Relaxed structures: Fm-3m Mg2Ge(111) on P63/mmc K3P(10-10)

7 cells of Mg2Ge(111) on 2 of K3P(10-10), with [12-3] along [1-210]; the film is strained by −3.0% and −4.9% in the plane and +2.2% along its normal. The learned potential PET-MAD placed the film on the substrate, for up to three pairs of terminations. DFT then relaxed up to 6 Å on each side of the interface, with the rest of the substrate held and the rest of the film rigid, and the same atoms of each slab alone.

The interface (49 Ge, 60 K, 98 Mg and 20 P atoms), relaxed in r2SCAN+rVV10:
227
Lattice="-11.2835 0 0 -5.6418 -9.967 0 0 0 64" pbc="T T F"
K -8.458 -2.489 6.975
K -2.816 -2.489 6.975
K -11.285 -9.231 8.502
K -5.644 -9.231 8.502
K -11.288 -5.723 8.494
K -5.646 -5.723 8.494
P -11.294 -2.496 8.745
P -5.652 -2.496 8.745
P -14.11 -7.479 10.123
P -8.468 -7.479 10.123
K -8.47 -4.197 10.294
K -2.828 -4.197 10.294
K -8.466 -0.791 10.301
K -2.824 -0.791 10.301
K -11.287 -7.477 11.794
K -5.645 -7.477 11.794
K -11.284 -2.501 11.959
K -5.642 -2.501 11.959
K -14.104 -9.159 13.528
K -8.463 -9.159 13.528
K -14.104 -5.792 13.528
K -8.463 -5.792 13.528
P -8.463 -2.492 13.528
P -2.821 -2.492 13.528
P -11.283 -7.475 15.157
P -5.642 -7.475 15.157
K -11.283 -4.175 15.157
K -5.642 -4.175 15.157
K -11.284 -0.808 15.157
K -5.642 -0.808 15.157
K -14.104 -7.475 16.786
K -8.463 -7.475 16.786
K -8.463 -2.492 16.786
K -2.821 -2.492 16.786
K -11.284 -9.159 18.414
K -5.642 -9.159 18.414
K -11.284 -5.792 18.414
K -5.642 -5.792 18.414
P -11.283 -2.492 18.414
P -5.642 -2.492 18.414
P -14.104 -7.475 20.043
P -8.463 -7.475 20.043
K -8.463 -4.175 20.043
K -2.821 -4.175 20.043
K -8.463 -0.808 20.043
K -2.821 -0.808 20.043
K -11.283 -7.475 21.672
K -5.642 -7.475 21.672
K -11.283 -2.492 21.672
K -5.642 -2.492 21.672
K -14.104 -9.159 23.3
K -8.463 -9.159 23.3
K -14.104 -5.792 23.3
K -8.463 -5.792 23.3
P -8.463 -2.492 23.3
P -2.821 -2.492 23.3
P -11.283 -7.475 24.929
P -5.642 -7.475 24.929
K -11.283 -4.175 24.929
K -5.642 -4.175 24.929
K -11.284 -0.808 24.929
K -5.642 -0.808 24.929
K -8.396 -7.684 26.487
K -8.404 -2.53 26.524
K -14.286 -7.957 26.579
K -2.782 -2.558 26.834
K -11.113 -9.217 27.932
K -11.652 -5.788 27.919
K -5.703 -6.141 28.035
P -11.075 -2.545 28.13
P -5.711 -2.49 28.321
K -5.828 -9.442 29.379
P -8.662 -7.587 29.621
K -8.411 -4.319 29.632
P -14.386 -7.446 29.692
K -8.221 -0.788 29.881
K -4.183 -4.473 30.481
K -3.498 -0.84 30.467
K -11.753 -3.586 30.922
K -11.6 -7.577 30.966
Mg -7.983 -7.656 31.984
Mg -14.815 -7.414 32.179
Mg -6.711 -4.335 33.014
Mg -9.937 -1.496 33.062
Mg -5.929 -0.128 33.208
Mg -10.703 -5.785 33.444
Mg -2.685 -2.937 33.391
Ge -5.894 -6.732 33.456
Ge -13.205 -5.362 33.614
Ge -1.094 -0.981 33.579
Ge -14.013 -9.574 33.703
Ge -9.105 -3.873 33.733
Ge -9.958 -8.165 33.824
Ge -5.106 -2.465 33.782
Mg -5.229 -9.002 34.545
Mg -12.524 -7.678 34.725
Mg -4.323 -5 34.669
Mg -3.379 -0.426 34.725
Mg -8.179 -6.376 34.763
Mg -11.53 -3.338 34.768
Mg -7.546 -1.987 34.794
Mg -14.003 -9.6 36.519
Mg -13.146 -5.297 36.497
Mg -5.06 -2.471 36.525
Mg -1.042 -1.035 36.499
Mg -9.975 -8.156 36.55
Mg -5.875 -6.749 36.559
Mg -9.112 -3.92 36.553
Ge -16.395 -9.106 37.466
Ge -12.38 -7.684 37.501
Ge -8.314 -6.273 37.5
Ge -4.289 -4.845 37.48
Ge -11.541 -3.413 37.505
Ge -7.513 -1.994 37.513
Ge -3.474 -0.565 37.501
Mg -7.525 -8.632 38.442
Mg -14.779 -7.208 38.442
Mg -10.749 -5.784 38.442
Mg -6.719 -4.36 38.442
Mg -2.69 -2.937 38.442
Mg -9.943 -1.513 38.442
Mg -5.913 -0.089 38.442
Mg -16.377 -9.115 40.28
Mg -12.347 -7.691 40.28
Mg -8.317 -6.267 40.28
Mg -4.287 -4.843 40.28
Mg -11.541 -3.419 40.28
Mg -7.511 -1.995 40.28
Mg -3.481 -0.572 40.28
Ge -7.518 -8.636 41.233
Ge -14.771 -7.212 41.233
Ge -10.742 -5.788 41.233
Ge -6.712 -4.364 41.233
Ge -2.682 -2.941 41.233
Ge -9.935 -1.517 41.233
Ge -5.906 -0.093 41.233
Mg -13.973 -9.581 42.184
Mg -9.943 -8.157 42.184
Mg -5.913 -6.733 42.184
Mg -13.167 -5.31 42.184
Mg -9.137 -3.886 42.184
Mg -5.107 -2.462 42.184
Mg -1.078 -1.038 42.184
Mg -7.511 -8.64 44.022
Mg -14.764 -7.216 44.022
Mg -10.735 -5.792 44.022
Mg -6.705 -4.369 44.022
Mg -2.675 -2.945 44.022
Mg -9.929 -1.521 44.022
Mg -5.899 -0.097 44.022
Ge -13.965 -9.585 44.975
Ge -9.935 -8.161 44.975
Ge -5.906 -6.737 44.975
Ge -13.159 -5.314 44.975
Ge -9.13 -3.89 44.975
Ge -5.1 -2.466 44.975
Ge -1.07 -1.042 44.975
Mg -16.391 -9.107 45.926
Mg -12.361 -7.683 45.926
Mg -8.331 -6.259 45.926
Mg -4.301 -4.835 45.926
Mg -11.555 -3.411 45.926
Mg -7.525 -1.987 45.926
Mg -3.495 -0.563 45.926
Mg -13.959 -9.589 47.764
Mg -9.929 -8.165 47.764
Mg -5.899 -6.742 47.764
Mg -13.153 -5.318 47.764
Mg -9.123 -3.894 47.764
Mg -5.093 -2.47 47.764
Mg -1.063 -1.046 47.764
Ge -16.383 -9.111 48.717
Ge -12.353 -7.687 48.717
Ge -8.324 -6.263 48.717
Ge -4.294 -4.839 48.717
Ge -11.547 -3.415 48.717
Ge -7.518 -1.991 48.717
Ge -3.488 -0.568 48.717
Mg -7.525 -8.632 49.668
Mg -14.779 -7.208 49.668
Mg -10.749 -5.784 49.668
Mg -6.719 -4.36 49.668
Mg -2.69 -2.937 49.668
Mg -9.943 -1.513 49.668
Mg -5.913 -0.089 49.668
Mg -16.377 -9.115 51.506
Mg -12.347 -7.691 51.506
Mg -8.317 -6.267 51.506
Mg -4.287 -4.843 51.506
Mg -11.541 -3.419 51.506
Mg -7.511 -1.995 51.506
Mg -3.481 -0.572 51.506
Ge -7.518 -8.636 52.443
Ge -14.772 -7.212 52.443
Ge -10.742 -5.788 52.443
Ge -6.713 -4.364 52.443
Ge -2.683 -2.94 52.443
Ge -9.936 -1.516 52.443
Ge -5.906 -0.092 52.443
Mg -13.973 -9.581 53.415
Mg -9.943 -8.157 53.415
Mg -5.913 -6.733 53.415
Mg -13.167 -5.309 53.415
Mg -9.137 -3.885 53.415
Mg -5.107 -2.462 53.415
Mg -1.078 -1.038 53.415
Mg -7.509 -8.641 55.222
Mg -14.763 -7.217 55.222
Mg -10.733 -5.794 55.222
Mg -6.703 -4.37 55.222
Mg -2.673 -2.946 55.222
Mg -9.927 -1.522 55.222
Mg -5.897 -0.098 55.222
Ge -13.961 -9.588 56.242
Ge -9.931 -8.165 56.242
Ge -5.902 -6.741 56.242
Ge -13.155 -5.317 56.242
Ge -9.126 -3.893 56.242
Ge -5.096 -2.469 56.242
Ge -1.066 -1.045 56.242
Mg -16.386 -9.109 57.052
Mg -12.356 -7.685 57.052
Mg -8.326 -6.261 57.052
Mg -4.296 -4.837 57.052
Mg -11.55 -3.413 57.052
Mg -7.52 -1.99 57.052
Mg -3.49 -0.566 57.052

The strained slab of Fm-3m Mg2Ge(111) alone (49 Ge and 98 Mg atoms), relaxed in r2SCAN+rVV10:
147
Lattice="-11.2835 0 0 -5.6418 -9.967 0 0 0 38.4" pbc="T T F"
Mg -7.518 -8.643 7.154
Mg -14.771 -7.219 7.154
Mg -10.742 -5.795 7.154
Mg -6.712 -4.371 7.154
Mg -2.682 -2.948 7.154
Mg -9.935 -1.524 7.154
Mg -5.906 -0.1 7.154
Ge -13.972 -9.588 7.936
Ge -9.942 -8.164 7.936
Ge -5.912 -6.74 7.936
Ge -13.166 -5.316 7.936
Ge -9.136 -3.893 7.936
Ge -5.106 -2.469 7.936
Ge -1.076 -1.045 7.935
Mg -16.393 -9.111 8.942
Mg -12.363 -7.687 8.942
Mg -8.333 -6.263 8.942
Mg -4.303 -4.839 8.942
Mg -11.557 -3.416 8.941
Mg -7.527 -1.992 8.942
Mg -3.497 -0.568 8.941
Mg -13.96 -9.594 10.76
Mg -9.931 -8.171 10.76
Mg -5.901 -6.747 10.76
Mg -13.154 -5.323 10.76
Mg -9.125 -3.899 10.76
Mg -5.095 -2.475 10.76
Mg -1.065 -1.051 10.759
Ge -16.385 -9.115 11.722
Ge -12.355 -7.691 11.722
Ge -8.326 -6.267 11.722
Ge -4.296 -4.843 11.722
Ge -11.55 -3.419 11.722
Ge -7.52 -1.996 11.722
Ge -3.49 -0.572 11.722
Mg -7.528 -8.635 12.669
Mg -14.781 -7.211 12.669
Mg -10.752 -5.787 12.669
Mg -6.722 -4.363 12.669
Mg -2.692 -2.939 12.669
Mg -9.946 -1.516 12.669
Mg -5.916 -0.092 12.669
Mg -16.379 -9.118 14.507
Mg -12.349 -7.694 14.507
Mg -8.319 -6.27 14.507
Mg -4.289 -4.846 14.507
Mg -11.543 -3.422 14.507
Mg -7.513 -1.998 14.507
Mg -3.483 -0.575 14.507
Ge -7.52 -8.639 15.46
Ge -14.774 -7.215 15.46
Ge -10.744 -5.791 15.46
Ge -6.714 -4.367 15.46
Ge -2.684 -2.943 15.46
Ge -9.938 -1.52 15.46
Ge -5.908 -0.096 15.46
Mg -13.976 -9.584 16.411
Mg -9.946 -8.16 16.411
Mg -5.916 -6.736 16.411
Mg -13.169 -5.312 16.411
Mg -9.14 -3.889 16.411
Mg -5.11 -2.465 16.411
Mg -1.08 -1.041 16.411
Mg -7.513 -8.643 18.249
Mg -14.767 -7.219 18.249
Mg -10.737 -5.795 18.249
Mg -6.707 -4.371 18.249
Mg -2.677 -2.948 18.249
Mg -9.931 -1.524 18.249
Mg -5.901 -0.1 18.249
Ge -13.968 -9.588 19.202
Ge -9.938 -8.164 19.202
Ge -5.908 -6.74 19.202
Ge -13.162 -5.317 19.202
Ge -9.132 -3.893 19.202
Ge -5.102 -2.469 19.202
Ge -1.072 -1.045 19.202
Mg -16.393 -9.11 20.153
Mg -12.364 -7.686 20.153
Mg -8.334 -6.262 20.153
Mg -4.304 -4.838 20.153
Mg -11.558 -3.414 20.153
Mg -7.528 -1.99 20.153
Mg -3.498 -0.566 20.153
Mg -13.961 -9.592 21.991
Mg -9.931 -8.168 21.991
Mg -5.901 -6.744 21.991
Mg -13.155 -5.321 21.991
Mg -9.125 -3.897 21.991
Mg -5.095 -2.473 21.991
Mg -1.065 -1.049 21.991
Ge -16.386 -9.114 22.944
Ge -12.356 -7.69 22.944
Ge -8.326 -6.266 22.944
Ge -4.296 -4.842 22.944
Ge -11.55 -3.418 22.944
Ge -7.52 -1.994 22.944
Ge -3.49 -0.57 22.944
Mg -7.528 -8.635 23.895
Mg -14.781 -7.211 23.895
Mg -10.752 -5.787 23.895
Mg -6.722 -4.363 23.895
Mg -2.692 -2.939 23.895
Mg -9.946 -1.516 23.895
Mg -5.916 -0.092 23.895
Mg -16.379 -9.118 25.733
Mg -12.349 -7.694 25.733
Mg -8.319 -6.27 25.733
Mg -4.289 -4.846 25.733
Mg -11.543 -3.422 25.733
Mg -7.513 -1.998 25.733
Mg -3.483 -0.575 25.733
Ge -7.521 -8.639 26.67
Ge -14.775 -7.215 26.67
Ge -10.745 -5.791 26.67
Ge -6.715 -4.367 26.67
Ge -2.685 -2.943 26.67
Ge -9.939 -1.519 26.67
Ge -5.909 -0.095 26.67
Mg -13.975 -9.584 27.642
Mg -9.946 -8.16 27.642
Mg -5.916 -6.736 27.642
Mg -13.17 -5.312 27.642
Mg -9.14 -3.888 27.642
Mg -5.11 -2.464 27.642
Mg -1.08 -1.04 27.642
Mg -7.511 -8.644 29.449
Mg -14.765 -7.22 29.449
Mg -10.735 -5.796 29.449
Mg -6.705 -4.373 29.449
Mg -2.675 -2.949 29.449
Mg -9.929 -1.525 29.449
Mg -5.899 -0.101 29.449
Ge -13.964 -9.591 30.469
Ge -9.934 -8.167 30.469
Ge -5.904 -6.744 30.469
Ge -13.158 -5.32 30.469
Ge -9.128 -3.896 30.469
Ge -5.098 -2.472 30.469
Ge -1.068 -1.048 30.469
Mg -16.388 -9.112 31.279
Mg -12.358 -7.688 31.279
Mg -8.328 -6.264 31.279
Mg -4.298 -4.84 31.279
Mg -11.552 -3.416 31.279
Mg -7.522 -1.992 31.279
Mg -3.492 -0.569 31.279
